Relaxed structures from a DFT study of these cases:
- a Ga vacancy near the interface of amorphous Al2O3 on amorphous InGaZnO4
- a Ga vacancy with added H near the interface of amorphous Al2O3 on amorphous InGaZnO4

They can include metastable forms and reference structures, such as a clean host or a free molecule. Learned potentials proposed many of the starting structures, and made any amorphous part.

A periodic cell (Al52Ga19HIn20O158Zn20), relaxed in r2SCAN:
270
Lattice="11 0 0 0 11 0 0 0 25.6374" pbc="T T T"
O 7.598 9.482 0.207
O 0.298 9.917 0.247
Ga 8.308 3.759 0.326
In 2.577 3.938 0.491
Zn 6.985 0.252 0.718
Zn 3.576 0.522 0.683
O 5.71 7.18 0.656
Ga 5.696 5.291 1.094
O 8.959 5.341 1.105
In 3.574 7.498 1.099
O 1.39 7.714 1.141
In 9.424 9.085 1.068
O 5.868 3.218 1.186
In 10.945 6.144 1.182
O 3.841 5.374 1.303
O 3.085 2.193 1.625
O 9.087 2.671 1.619
O 3.342 9.786 1.578
O 0.399 0.968 1.748
Zn 10.99 2.89 1.658
Zn 1.466 9.629 1.875
O 0.923 4.478 2.18
O 5.8 0.277 2.336
O 8.768 10.61 2.444
Ga 5.786 2.105 2.59
O 9.626 7.541 2.551
O 6.369 5.542 2.883
Zn 8.421 5.817 2.977
Ga 10.345 0.297 3.088
O 4.25 7.668 3.115
Ga 2.815 2.014 3.42
Zn 8.816 2.873 3.52
O 0.369 9.72 3.508
In 4.246 9.854 3.489
O 1.019 6.717 3.735
O 7.145 2.049 3.842
O 4.564 2.66 3.892
Zn 4.957 4.672 3.998
Ga 1.311 4.868 3.98
Ga 10.696 7.98 4.013
O 2.859 0.331 4.086
In 7.339 10.897 4.151
O 1.592 2.987 4.336
O 9.295 4.547 4.275
Zn 2.837 7.115 4.335
In 5.978 7.294 4.339
O 5.999 9.355 4.436
O 10.063 1.454 4.487
O 3.168 5.172 4.576
O 7.869 6.878 5.045
Zn 1.583 10.223 5.056
O 2.93 8.849 5.158
Ga 5.641 2.385 5.537
O 6.127 4.187 5.54
O 8.718 10.027 5.481
Zn 0.065 2.921 5.635
O 10.579 8.09 5.811
O 6.449 0.814 5.945
O 0.792 4.866 5.892
In 8.201 4.958 5.988
O 4.982 6.825 6.164
In 2.729 4.001 6.382
In 9.694 0.531 6.488
O 4.072 2.301 6.608
In 8.58 8.226 6.658
O 0.716 10.711 6.71
Zn 0.21 6.48 6.75
O 9.624 2.632 7.007
In 3.795 8.297 7
O 1.409 2.463 7.144
Zn 2.692 0.9 7.219
Zn 5.564 5.42 7.445
O 9.334 6.257 7.409
O 4.012 10.377 7.472
O 1.666 7.619 7.61
In 6.192 10.786 7.722
O 7.325 4.426 7.829
Ga 0.707 9.222 7.842
O 6.932 8.781 7.875
O 3.909 4.503 8.021
O 8.312 0.406 8.108
In 7.993 2.538 8.523
Ga 4.344 2.738 8.585
O 9.983 9.007 8.565
O 5.989 1.855 8.664
In 0.15 3.03 8.741
Zn 8.459 5.491 9.045
O 4.058 8.247 9.093
O 3.245 1.24 9.196
O 5.824 6.101 9.343
O 1.751 9.768 9.294
O 10.783 1.138 9.548
Ga 3.699 10.105 9.475
O 9.369 3.786 9.648
Zn 2.219 7.453 9.588
In 6.157 8.127 9.771
O 5.605 10.347 9.876
In 9.23 10.871 9.921
Zn 1.508 0.548 10.025
O 1.626 3.78 9.966
Ga 9.925 7.868 10.085
O 8.271 7.03 10.244
O 0.387 6.859 10.323
O 4.524 3.456 10.406
Ga 4.539 5.353 10.403
Zn 6.024 1.252 10.565
O 7.992 1.473 10.594
O 2.991 6.225 10.822
Ga 2.869 2.925 11.129
O 9.705 9.353 11.254
O 3.288 9.772 11.425
In 1.197 5.235 11.505
O 2.089 1.359 11.645
In 9.199 2.781 11.684
Zn 7.722 6.253 11.991
O 5.949 8.414 11.992
O 5.503 5.853 12.102
H 5.279 6.814 12.137
Zn 5.055 10.168 12.25
O 5.207 1.119 12.272
O 10.967 3.588 12.28
O 8.153 4.475 12.397
O 2.807 4.072 12.568
Ga 2.127 9.409 12.745
O 10.117 0.995 12.774
Ga 0.909 1.356 12.995
Ga 9.779 8.977 13.051
O 0.623 8.345 13.207
O 8.373 7.717 13.277
Zn 4.364 4.703 13.369
O 0.594 5.639 13.54
Ga 5.971 1.93 13.68
Ga 6.708 8.433 13.716
O 7.823 2.138 13.785
O 3.513 8.654 13.902
O 1.635 10.788 13.857
O 5.9 3.751 14.017
Al 0.096 4.018 14.048
Al 7.772 4.002 14.046
O 6.362 10.184 14.091
O 0.982 2.503 14.364
Al 0.733 7.058 14.469
O 9.585 9.921 14.596
In 9.359 1.056 14.79
O 9.472 3.816 14.846
O 7.515 5.566 14.995
O 4.201 5.745 15.204
O 5.806 7.614 15.265
O 3.367 9.314 15.25
O 5.381 1.414 15.406
O 2.115 6.854 15.503
O 10.332 7.258 15.502
Al 3.831 7.525 15.454
Al 1.984 10.493 15.576
Al 6.276 10.907 15.685
O 3.144 3.444 15.799
Al 5.896 5.699 15.785
Al 8.776 6.467 15.919
O 0.741 4.327 16.007
Al 2.491 5.096 15.996
Al 1.472 2.568 16.074
Al 9.922 8.959 16.054
O 7.915 0.305 16.249
O 2.295 1.026 16.284
O 0.579 9.653 16.321
Al 4.665 2.77 16.379
O 8.307 8.184 16.363
O 10.586 1.9 16.504
Al 9.835 3.586 16.661
O 5.789 4.128 16.74
O 5.638 9.725 16.824
Al 6.643 8.203 16.948
O 8.109 2.845 17.246
O 8.987 5.185 17.156
O 4.004 7.659 17.321
O 6.669 6.377 17.384
Al 7.32 4.387 17.604
O 2.831 10.163 17.625
Al 7.953 1.182 17.784
O 2.542 5.279 17.775
O 4.352 1.971 17.913
Al 4.29 9.315 17.874
O 1.609 2.626 18.029
Al 1.073 9.606 18.046
Al 2.701 1.08 18.12
Al 2.787 6.888 18.383
O 10.38 3.55 18.477
O 1.438 7.975 18.549
O 10.252 9.124 18.507
O 6.538 0.547 18.643
Al 10.944 1.812 18.595
Al 1.209 4.342 18.617
O 6.827 8.503 18.726
O 0.962 0.231 18.782
O 9.383 0.836 18.757
O 0.175 5.783 18.874
Al 9.517 5.072 19.213
Al 7.262 6.783 19.161
O 7.531 4.766 19.326
O 9.002 6.857 19.346
Al 10.747 7.468 19.268
Al 5.175 1.531 19.458
O 4.611 9.342 19.645
Al 9.525 10.312 19.637
Al 6.441 9.976 19.801
O 3.401 0.893 19.857
O 3.51 6.738 19.972
O 1.923 4.268 20.327
O 0.507 1.931 20.407
O 6.042 2.814 20.449
O 5.999 6.396 20.359
O 8.049 10.195 20.516
Al 1.029 0.216 20.695
Al 6.2 4.63 20.796
Al 4.901 7.767 20.78
O 2.126 9.777 20.836
O 5.614 0.363 20.872
O 9.826 4.72 20.938
Al 3.814 10.496 20.948
O 0.172 7.498 20.992
Al 2.992 5.478 21.087
O 10.508 10.367 21.054
Al 1.331 3.015 21.462
O 6.256 8.79 21.463
O 4.421 4.571 21.637
Al 6.639 1.667 21.826
Al 0.098 5.805 21.819
Al 1.713 8.197 21.784
O 3.654 8.257 22.022
Al 7.638 9.633 22.146
O 1.865 6.29 22.173
O 8.307 2.346 22.25
O 7.233 4.863 22.304
Al 8.918 4.207 22.391
O 1.039 0.493 22.508
O 2.729 2.467 22.481
O 0.473 3.982 22.639
O 3.908 10.952 22.757
Al 4.179 3.371 22.921
Al 10.654 10.259 22.859
O 7.016 0.108 23.011
O 9.108 9.088 22.983
O 5.649 2.408 23.128
O 9.816 5.962 23.078
Al 2.501 0.869 23.306
O 0.811 8.881 23.278
O 5.057 6.439 23.577
Al 6.609 5.757 23.717
Al 4.167 7.902 23.656
Al 9.3 7.474 23.77
Al 5.382 10.83 23.757
Al 8.741 1.738 23.88
O 10.039 0.543 24.174
O 9.341 3.558 24.205
O 7.602 7.17 24.198
Al 0.127 3.937 24.337
O 5.38 9.122 24.257
O 4.078 3.47 24.684
O 2.843 8.028 24.775
O 2.17 0.537 24.961
Al 5.738 2.644 25.032
Al 1.063 8.4 25.025
O 6.704 4.602 25.1
O 5.223 0.815 25.234
O 7.533 1.957 25.183
O 1.003 5.16 25.22
O 10.285 7.672 25.231
Al 6.576 8.22 25.215
O 0.608 2.581 25.354
Al 0.469 0.745 25.516

A periodic cell (Al52Ga19HIn20O158Zn20, charge +1, net moment 1 μB), relaxed in r2SCAN:
270
Lattice="11 0 0 0 11 0 0 0 25.6374" pbc="T T T"
O 7.591 9.484 0.211
Ga 8.299 3.756 0.323
O 0.288 9.92 0.254
In 2.574 3.943 0.485
Zn 6.976 0.256 0.702
Zn 3.563 0.523 0.665
O 5.701 7.186 0.658
Ga 5.694 5.297 1.085
O 8.955 5.336 1.107
In 3.564 7.497 1.096
O 1.383 7.715 1.145
In 9.415 9.084 1.067
O 5.874 3.22 1.185
In 10.936 6.147 1.171
O 3.84 5.372 1.314
O 3.086 2.196 1.613
O 9.073 2.666 1.624
O 3.333 9.794 1.571
Zn 10.977 2.898 1.652
O 0.399 0.976 1.751
Zn 1.458 9.629 1.877
O 0.909 4.487 2.184
O 5.809 0.277 2.341
O 8.765 10.608 2.455
Ga 5.775 2.105 2.582
O 9.619 7.545 2.559
O 6.364 5.551 2.88
Zn 8.423 5.814 2.973
Ga 10.343 0.301 3.083
O 4.231 7.683 3.117
Ga 2.807 2.017 3.403
Zn 8.793 2.87 3.514
O 0.37 9.729 3.522
In 4.248 9.868 3.47
O 1.012 6.733 3.758
O 7.117 2.055 3.868
O 4.553 2.669 3.882
Zn 4.938 4.677 3.975
Ga 1.309 4.883 3.973
Ga 10.687 7.995 4.018
O 2.864 0.338 4.082
In 7.329 10.888 4.144
O 1.606 3.001 4.337
O 9.282 4.537 4.283
Zn 2.823 7.142 4.338
In 5.972 7.296 4.315
O 5.984 9.355 4.443
O 10.053 1.453 4.489
O 3.163 5.195 4.579
O 7.857 6.876 5.047
Zn 1.586 10.258 5.063
O 2.925 8.87 5.19
Ga 5.66 2.382 5.501
O 6.111 4.198 5.53
O 8.7 10.016 5.481
Zn 0.045 2.921 5.602
O 10.567 8.092 5.825
O 0.775 4.858 5.889
O 6.42 0.79 5.951
In 8.176 4.952 5.983
O 5.007 6.866 6.172
In 2.719 3.983 6.35
In 9.687 0.516 6.474
O 4.095 2.304 6.606
In 8.557 8.217 6.644
Zn 0.172 6.464 6.726
O 0.702 10.703 6.721
O 9.616 2.618 7.011
In 3.788 8.301 6.999
O 1.393 2.449 7.111
Zn 2.694 0.937 7.305
Zn 5.572 5.448 7.415
O 9.3 6.254 7.419
O 1.651 7.596 7.63
O 3.962 10.375 7.622
In 6.176 10.78 7.738
O 7.299 4.395 7.825
Ga 0.715 9.218 7.845
O 6.927 8.783 7.9
O 3.908 4.561 7.972
O 8.317 0.389 8.11
In 7.99 2.516 8.528
Ga 4.429 2.819 8.507
O 10.002 9.011 8.59
O 5.992 1.812 8.673
In 0.114 3.016 8.695
Zn 8.416 5.477 9.049
O 4.008 8.081 9.123
O 3.171 1.56 9.248
O 5.908 6.109 9.35
O 1.757 9.808 9.293
Zn 2.234 7.229 9.515
O 10.792 1.163 9.607
Ga 3.671 9.9 9.56
O 9.345 3.773 9.658
In 6.229 8.122 9.806
O 1.55 3.881 9.9
O 5.552 10.278 9.899
In 9.254 10.861 9.915
Zn 1.524 0.542 10.056
Ga 9.963 7.88 10.096
O 0.44 6.863 10.323
O 8.327 7.024 10.272
O 4.614 3.499 10.362
Ga 4.671 5.351 10.446
Zn 6.002 1.226 10.565
O 7.98 1.428 10.605
Ga 2.873 2.89 10.823
O 3.031 6.112 10.886
O 9.742 9.355 11.273
In 1.069 5.198 11.491
O 3.28 9.748 11.457
O 2.093 1.439 11.641
In 9.182 2.745 11.693
Zn 7.821 6.254 12.032
O 5.961 8.394 12.012
O 5.532 5.863 12.136
H 5.348 6.839 12.166
O 5.204 1.092 12.272
O 10.92 3.612 12.303
Zn 5.059 10.148 12.295
O 2.884 4.154 12.36
O 8.144 4.457 12.393
O 10.146 1.005 12.808
Ga 2.114 9.391 12.776
Ga 0.939 1.365 13.01
Ga 9.791 8.994 13.077
O 0.621 8.332 13.223
O 8.393 7.724 13.29
Zn 4.389 4.728 13.381
O 0.652 5.631 13.549
Ga 5.974 1.907 13.675
Ga 6.725 8.426 13.744
O 7.825 2.13 13.779
O 3.524 8.653 13.9
O 1.656 10.797 13.862
O 5.888 3.726 13.998
Al 7.763 3.995 14.047
Al 0.09 4.032 14.079
O 6.362 10.179 14.095
O 1.089 2.577 14.318
Al 0.739 7.054 14.494
O 9.59 9.913 14.628
In 9.348 1.038 14.804
O 9.465 3.825 14.847
O 7.507 5.568 14.983
O 4.21 5.75 15.18
O 3.39 9.318 15.245
O 5.809 7.617 15.272
O 5.377 1.409 15.402
O 2.126 6.861 15.518
O 10.334 7.246 15.517
Al 3.839 7.53 15.461
Al 2.009 10.496 15.591
Al 6.269 10.904 15.694
O 3.156 3.462 15.788
Al 5.899 5.711 15.797
Al 8.77 6.462 15.924
O 0.74 4.339 15.999
Al 2.489 5.105 16.008
Al 1.479 2.579 16.064
Al 9.932 8.952 16.102
O 7.906 0.301 16.253
O 2.306 1.041 16.274
O 0.603 9.643 16.309
O 10.599 1.91 16.448
Al 4.669 2.772 16.375
O 8.303 8.178 16.359
Al 9.822 3.579 16.663
O 5.795 4.13 16.728
O 5.638 9.72 16.829
Al 6.648 8.205 16.961
O 8.107 2.837 17.241
O 8.977 5.177 17.154
O 4.008 7.656 17.324
O 6.667 6.378 17.386
Al 7.317 4.378 17.611
O 2.838 10.167 17.601
Al 7.947 1.177 17.788
O 2.545 5.279 17.78
O 4.354 1.98 17.91
Al 4.291 9.313 17.879
O 1.605 2.629 18.019
Al 1.085 9.606 18.036
Al 2.706 1.089 18.116
Al 2.789 6.888 18.39
O 10.375 3.54 18.469
O 1.439 7.978 18.548
O 10.241 9.119 18.456
O 6.533 0.546 18.642
Al 10.951 1.812 18.61
Al 1.209 4.341 18.621
O 9.393 0.829 18.737
O 6.832 8.503 18.733
O 0.968 0.229 18.771
O 0.17 5.778 18.856
Al 9.513 5.07 19.212
Al 7.262 6.781 19.169
O 7.531 4.765 19.327
O 9.004 6.857 19.339
Al 10.748 7.463 19.257
Al 5.173 1.533 19.459
O 4.608 9.34 19.645
Al 9.523 10.302 19.619
O 3.401 0.891 19.848
Al 6.438 9.975 19.807
O 3.508 6.737 19.978
O 1.916 4.268 20.329
O 0.51 1.927 20.402
O 6.04 2.815 20.447
O 5.997 6.395 20.362
O 8.052 10.2 20.51
Al 1.031 0.209 20.688
Al 6.194 4.629 20.801
Al 4.9 7.765 20.787
O 2.129 9.775 20.829
O 5.611 0.364 20.872
O 9.827 4.72 20.934
Al 3.814 10.497 20.948
O 0.174 7.495 20.98
O 10.514 10.349 21.032
Al 2.988 5.477 21.092
Al 1.325 3.014 21.465
O 6.257 8.795 21.459
O 4.418 4.57 21.638
Al 6.638 1.669 21.826
Al 0.095 5.807 21.819
Al 1.712 8.196 21.782
O 3.651 8.259 22.023
Al 7.639 9.637 22.143
O 8.306 2.349 22.246
O 1.861 6.291 22.176
O 7.23 4.864 22.304
Al 8.917 4.208 22.389
O 1.031 0.491 22.497
O 2.722 2.466 22.48
O 0.464 3.979 22.638
Al 10.65 10.257 22.847
O 3.902 10.954 22.754
Al 4.174 3.369 22.921
O 7.015 0.111 23.009
O 9.107 9.089 22.977
O 5.645 2.407 23.126
O 9.811 5.964 23.074
Al 2.491 0.866 23.299
O 0.807 8.882 23.274
O 5.054 6.444 23.577
Al 6.606 5.761 23.714
Al 4.161 7.906 23.658
Al 9.295 7.476 23.767
Al 5.378 10.833 23.753
Al 8.738 1.738 23.875
O 10.036 0.543 24.168
O 9.335 3.559 24.207
O 7.598 7.174 24.198
Al 0.12 3.937 24.337
O 5.374 9.127 24.256
O 4.077 3.473 24.684
O 2.836 8.03 24.776
O 2.156 0.535 24.953
Al 5.735 2.647 25.028
Al 1.057 8.405 25.024
O 6.699 4.607 25.099
O 5.219 0.816 25.233
O 7.529 1.958 25.18
O 1.001 5.16 25.218
O 10.28 7.674 25.23
Al 6.569 8.223 25.213
O 0.598 2.583 25.357
Al 0.458 0.747 25.514

A periodic cell (Al52Ga19HIn20O158Zn20, net moment 2 μB), relaxed in r2SCAN:
270
Lattice="11 0 0 0 11 0 0 0 25.6374" pbc="T T T"
O 7.577 9.483 0.211
O 0.279 9.92 0.246
Ga 8.284 3.751 0.316
In 2.56 3.947 0.477
Zn 6.93 0.251 0.663
Zn 3.545 0.53 0.653
O 5.694 7.194 0.662
Ga 5.684 5.303 1.077
O 8.943 5.333 1.095
In 3.555 7.501 1.089
O 1.372 7.714 1.127
In 9.406 9.085 1.067
O 5.86 3.217 1.177
In 10.925 6.145 1.153
O 3.829 5.377 1.299
O 3.07 2.199 1.605
O 9.06 2.664 1.619
Zn 10.967 2.896 1.648
O 3.337 9.792 1.554
O 0.389 0.974 1.744
Zn 1.462 9.627 1.864
O 0.9 4.489 2.178
O 5.808 0.278 2.318
O 9.641 7.531 2.546
O 8.796 10.578 2.49
Ga 5.798 2.1 2.578
O 6.366 5.548 2.869
Zn 8.425 5.804 2.967
Ga 10.373 0.285 3.103
O 4.237 7.689 3.112
Ga 2.821 2.011 3.4
In 4.273 9.871 3.45
Zn 8.819 2.849 3.523
O 0.409 9.72 3.529
O 1.065 6.742 3.747
O 7.137 2.036 3.865
O 4.571 2.654 3.877
Zn 4.962 4.664 3.978
Ga 1.332 4.889 3.965
Ga 10.719 7.98 4
O 2.869 0.325 4.059
In 7.369 10.885 4.17
O 1.624 3.005 4.331
O 9.294 4.53 4.268
In 5.982 7.296 4.31
Zn 2.864 7.146 4.382
O 6.02 9.354 4.404
O 10.08 1.44 4.505
O 3.189 5.191 4.572
O 7.869 6.875 5.038
Zn 1.624 10.233 5.085
O 2.991 8.879 5.22
Ga 5.675 2.367 5.508
O 6.136 4.184 5.518
O 8.738 10.027 5.518
Zn 0.072 2.918 5.615
O 10.583 8.074 5.797
O 0.798 4.87 5.88
O 6.435 0.775 5.961
In 8.207 4.956 5.976
O 5.024 6.878 6.173
In 2.739 3.973 6.34
In 9.752 0.498 6.531
O 4.113 2.29 6.604
In 8.595 8.215 6.648
Zn 0.211 6.484 6.73
O 0.778 10.688 6.763
O 9.655 2.6 7.019
In 3.852 8.335 7.045
O 1.418 2.454 7.115
Zn 2.724 0.932 7.367
Zn 5.605 5.449 7.403
O 9.329 6.258 7.41
O 1.7 7.619 7.646
O 4.008 10.377 7.717
O 7.338 4.384 7.803
In 6.206 10.786 7.775
O 3.94 4.569 7.937
O 6.945 8.781 7.892
Ga 0.799 9.247 7.948
O 8.353 0.375 8.148
In 8.03 2.514 8.521
Ga 4.459 2.844 8.503
O 10.07 9.019 8.616
O 6.019 1.82 8.658
In 0.165 3.019 8.727
Zn 8.439 5.485 9.047
O 4.074 8.057 9.17
O 3.183 1.636 9.258
O 6.004 6.092 9.324
O 1.842 9.805 9.399
O 10.874 1.115 9.537
Zn 2.289 7.162 9.502
O 9.374 3.778 9.646
Ga 3.733 9.833 9.725
In 6.303 8.102 9.813
O 1.57 3.957 9.904
O 5.616 10.271 9.982
In 9.299 10.899 9.982
Zn 1.597 0.543 10.137
Ga 10.02 7.904 10.136
O 0.497 6.879 10.344
O 8.382 7.043 10.261
O 4.679 3.518 10.354
Ga 4.815 5.364 10.493
Zn 6.02 1.3 10.56
O 8.002 1.472 10.597
Ga 2.903 2.966 10.817
O 3.143 6.08 10.842
O 9.767 9.369 11.306
In 1.103 5.248 11.548
O 3.382 9.759 11.64
O 2.102 1.541 11.655
In 9.177 2.801 11.7
Zn 7.805 6.314 12.031
O 5.977 8.285 11.988
O 5.219 1.171 12.248
O 5.691 5.886 12.154
O 10.915 3.668 12.288
O 2.93 4.244 12.327
Zn 5.159 10.212 12.315
O 8.153 4.505 12.389
H 4.03 7.443 12.624
O 10.108 1.063 12.77
Ga 0.933 1.331 13.006
Ga 9.878 9.004 13.12
Ga 2.388 9.211 13.127
O 3.378 7.493 13.339
O 8.434 7.745 13.292
O 0.639 8.32 13.326
Zn 4.354 4.943 13.398
Ga 5.926 2.03 13.646
O 0.651 5.62 13.606
Ga 6.74 8.366 13.732
O 7.781 2.19 13.786
O 1.554 10.788 13.812
O 5.859 3.845 13.941
Al 7.754 4.052 14.042
O 6.33 10.146 14.013
Al 0.063 4.027 14.073
O 1.036 2.567 14.315
Al 0.704 7.041 14.561
O 9.557 9.943 14.646
In 9.319 1.061 14.781
O 9.443 3.846 14.842
O 7.48 5.593 15.003
O 3.182 9.293 14.984
O 4.159 5.739 15.243
Al 3.721 7.582 15.244
O 5.772 7.618 15.213
O 5.333 1.445 15.341
Al 1.987 10.473 15.529
O 2.057 6.833 15.615
O 10.291 7.254 15.579
Al 6.214 10.921 15.605
O 3.106 3.447 15.792
Al 5.847 5.73 15.801
Al 2.474 5.101 16.03
Al 8.723 6.491 15.958
Al 1.442 2.553 16.059
O 0.695 4.309 16.055
Al 9.899 8.977 16.129
O 7.835 0.327 16.2
O 2.272 1.014 16.264
O 8.241 8.212 16.345
O 0.57 9.668 16.316
O 10.556 1.903 16.445
Al 4.622 2.772 16.368
Al 9.82 3.593 16.654
O 5.766 4.121 16.711
O 5.582 9.755 16.756
Al 6.568 8.225 16.912
O 8.082 2.838 17.227
O 8.941 5.179 17.163
O 3.975 7.7 17.246
O 6.626 6.395 17.368
Al 7.287 4.367 17.592
Al 7.901 1.175 17.749
O 2.803 10.205 17.696
O 2.535 5.264 17.803
Al 4.25 9.333 17.826
O 4.323 1.971 17.897
O 1.567 2.608 18.021
Al 1.068 9.619 18.022
Al 2.671 1.076 18.106
Al 2.77 6.915 18.311
O 10.192 9.117 18.427
O 10.338 3.538 18.471
O 1.401 7.981 18.533
O 6.496 0.552 18.629
Al 10.906 1.809 18.601
Al 1.173 4.339 18.594
O 9.339 0.829 18.715
O 6.771 8.522 18.692
O 0.893 0.223 18.789
O 0.132 5.778 18.845
Al 7.22 6.804 19.132
Al 9.473 5.077 19.187
Al 10.717 7.466 19.228
O 7.485 4.77 19.309
O 8.961 6.867 19.315
Al 5.138 1.544 19.448
O 4.58 9.362 19.62
Al 9.497 10.305 19.595
Al 6.402 9.99 19.774
O 3.36 0.927 19.861
O 3.479 6.76 19.925
O 1.882 4.268 20.31
O 5.969 6.413 20.343
O 0.461 1.932 20.408
O 6.008 2.828 20.436
O 8.019 10.188 20.482
Al 0.99 0.214 20.68
Al 4.86 7.785 20.739
Al 6.17 4.647 20.776
O 2.098 9.783 20.828
O 5.583 0.378 20.86
O 9.784 4.734 20.916
Al 3.78 10.513 20.919
Al 2.958 5.494 21.035
O 0.131 7.508 20.959
O 10.471 10.354 21.027
Al 1.297 3.022 21.447
O 6.216 8.804 21.446
O 4.384 4.59 21.616
Al 6.607 1.682 21.808
Al 0.059 5.816 21.786
Al 1.681 8.196 21.755
O 3.622 8.24 22.005
O 1.827 6.292 22.133
Al 7.608 9.639 22.115
O 8.279 2.355 22.236
O 7.203 4.87 22.29
Al 8.893 4.213 22.374
O 1 0.486 22.495
O 2.691 2.477 22.476
O 0.423 3.979 22.62
O 3.873 10.953 22.736
Al 10.619 10.254 22.836
Al 4.145 3.388 22.902
O 6.991 0.116 22.991
O 9.072 9.092 22.967
O 5.618 2.424 23.111
O 9.79 5.969 23.062
Al 2.466 0.87 23.283
O 0.776 8.875 23.26
O 5.031 6.438 23.602
Al 4.142 7.903 23.637
Al 6.586 5.761 23.706
Al 5.352 10.831 23.725
Al 9.275 7.481 23.754
Al 8.713 1.738 23.861
O 10.008 0.541 24.164
O 9.31 3.561 24.199
O 7.58 7.172 24.192
O 5.357 9.127 24.243
Al 0.098 3.936 24.321
O 4.055 3.481 24.671
O 2.821 8.037 24.763
O 2.138 0.543 24.941
Al 5.712 2.655 25.012
Al 1.042 8.406 25.008
O 6.683 4.606 25.092
O 5.194 0.818 25.206
O 7.506 1.958 25.167
O 0.985 5.156 25.203
O 10.26 7.678 25.22
Al 6.552 8.225 25.203
O 0.572 2.583 25.348
Al 0.439 0.747 25.505
